Relaxed structures: Ge/GaAs0.6875Sb0.3125 on GaAs(110)

Each layer is strained to the substrate's lattice, and an alloy is one quasirandom cell.

A superlattice of the two layers (As22Ga32Ge64Sb10), relaxed in r2SCAN:
128
Lattice="7.9917 0 0 0 11.302 0 0 0 32.6368" pbc="T T T"
Ge 3.997 0.033 0.967
Ge 2.006 4.266 0.992
Ge 5.983 4.266 0.985
Ge 0 5.663 1.015
Ge 1.989 9.917 0.993
Ge 6.001 9.915 1.009
Ge 7.989 0 1.12
Ge 3.995 5.636 1.166
Ge 3.996 1.477 2.969
Ge 7.991 1.482 3.05
Ge 1.992 2.883 3.005
Ge 5.999 2.886 3.002
Ge 7.99 7.152 2.977
Ge 2.003 8.562 3.027
Ge 5.986 8.561 3.034
Ge 3.994 7.154 3.061
Ge 3.995 0.068 4.989
Ge 7.991 0.064 5.038
Ge 1.998 4.3 5.005
Ge 5.992 4.301 5.006
Ge 0 5.718 4.979
Ge 3.994 5.714 5.031
Ge 1.996 9.957 5.031
Ge 5.993 9.958 5.029
Ge 0 1.484 7.025
Ge 3.994 1.485 6.996
Ge 1.996 2.898 7.013
Ge 5.995 2.898 7.018
Ge 0.001 7.123 6.995
Ge 3.994 7.123 7.027
Ge 1.999 8.539 7.026
Ge 5.992 8.535 7.013
Ge 3.997 0.068 9.002
Ge 7.991 0.066 9.016
Ge 1.998 4.3 9.021
Ge 5.993 4.303 9.028
Ge 0.001 5.716 9.006
Ge 3.995 5.714 9.022
Ge 1.998 9.954 9.026
Ge 5.994 9.955 8.998
Ge 4 1.471 11.016
Ge 7.988 1.473 11.015
Ge 1.998 2.877 11.017
Ge 5.995 2.891 11.035
Ge 4 7.131 11.011
Ge 7.988 7.131 11.008
Ge 1.999 8.541 11.028
Ge 5.993 8.55 10.992
Ge 0.001 0.075 13.018
Ge 3.996 0.077 13.034
Ge 1.999 4.312 12.999
Ge 5.994 4.308 13.043
Ge 0.008 5.719 13.011
Ge 3.989 5.718 13.001
Ge 1.998 9.967 13.024
Ge 5.995 9.963 12.983
Ge 5.994 8.433 14.876
Ge 0.023 1.443 15.042
Ge 5.997 2.828 15.013
Ge 1.997 2.867 14.973
Ge 0.014 7.068 15.049
Ge 3.983 7.069 15.025
Ge 2 8.507 14.991
Ge 3.975 1.446 15.073
Ga 0.096 0.047 17.021
As 1.999 4.195 17.043
Ga 0 5.612 17.016
Ga 3.997 5.602 16.964
Ga 3.906 0.058 17.079
As 5.994 4.192 17.056
As 2.002 9.829 17.071
Sb 5.996 9.836 17.059
As 0.016 1.43 19.031
As 3.975 6.874 19.037
Ga 2.004 8.307 19.005
As 3.981 1.413 19.135
Ga 1.999 2.819 19.096
Ga 5.993 2.796 19.089
As 0.02 6.879 19.119
Ga 5.986 8.217 19.075
Ga 0.002 0.071 21.016
Ga 3.982 5.527 21.059
Sb 1.999 9.805 21.131
Sb 5.988 9.808 21.117
Ga 3.988 0.119 21.211
As 1.998 4.155 21.151
As 5.993 4.159 21.155
Ga 0.015 5.565 21.199
Ga 6.107 8.359 23.246
Sb 0.007 1.374 23.253
As 3.975 1.413 23.294
Ga 2.068 2.889 23.254
Ga 5.91 2.867 23.266
As 0.029 6.904 23.283
Sb 3.985 6.924 23.254
Ga 1.905 8.44 23.34
Ga 3.915 0.024 25.344
As 5.994 4.158 25.347
Ga 0 5.551 25.341
As 1.997 4.157 25.353
Ga 3.996 5.508 25.422
As 2.003 9.809 25.362
Sb 5.994 9.794 25.379
Ga 0.089 11.272 25.445
Ga 2.007 8.327 27.314
As 0.018 1.427 27.383
As 3.979 1.406 27.393
Ga 1.997 2.815 27.404
Ga 5.996 2.784 27.371
As 0.021 6.898 27.397
As 3.971 6.896 27.399
Ga 5.982 8.23 27.429
Ga 0 0.052 29.359
As 5.992 4.15 29.428
Ga 3.987 5.522 29.402
Ga 3.994 0.097 29.472
As 1.998 4.146 29.466
Ga 0.007 5.561 29.479
Sb 1.999 9.791 29.452
Sb 5.991 9.789 29.49
As 3.998 1.428 31.543
Sb 7.988 1.427 31.562
Ga 2.088 2.929 31.6
Ga 5.901 2.942 31.58
As -0.001 6.956 31.556
Sb 3.999 6.982 31.578
Ga 1.894 8.469 31.689
Ga 6.101 8.47 31.717
